Relaxed crystal structures

CuMn2Te4 (Fd-3m), relaxed in r2SCAN:
{"group": "Fd-3m", "origin": 2, "cell": {"a": 11.304}, "sites": [["Cu", "8a", 0.125, 0.125, 0.125], ["Mn", "16d", 0.5, 0.5, 0.5], ["Te", "32e", 0.2554, 0.2554, 0.2554]]}
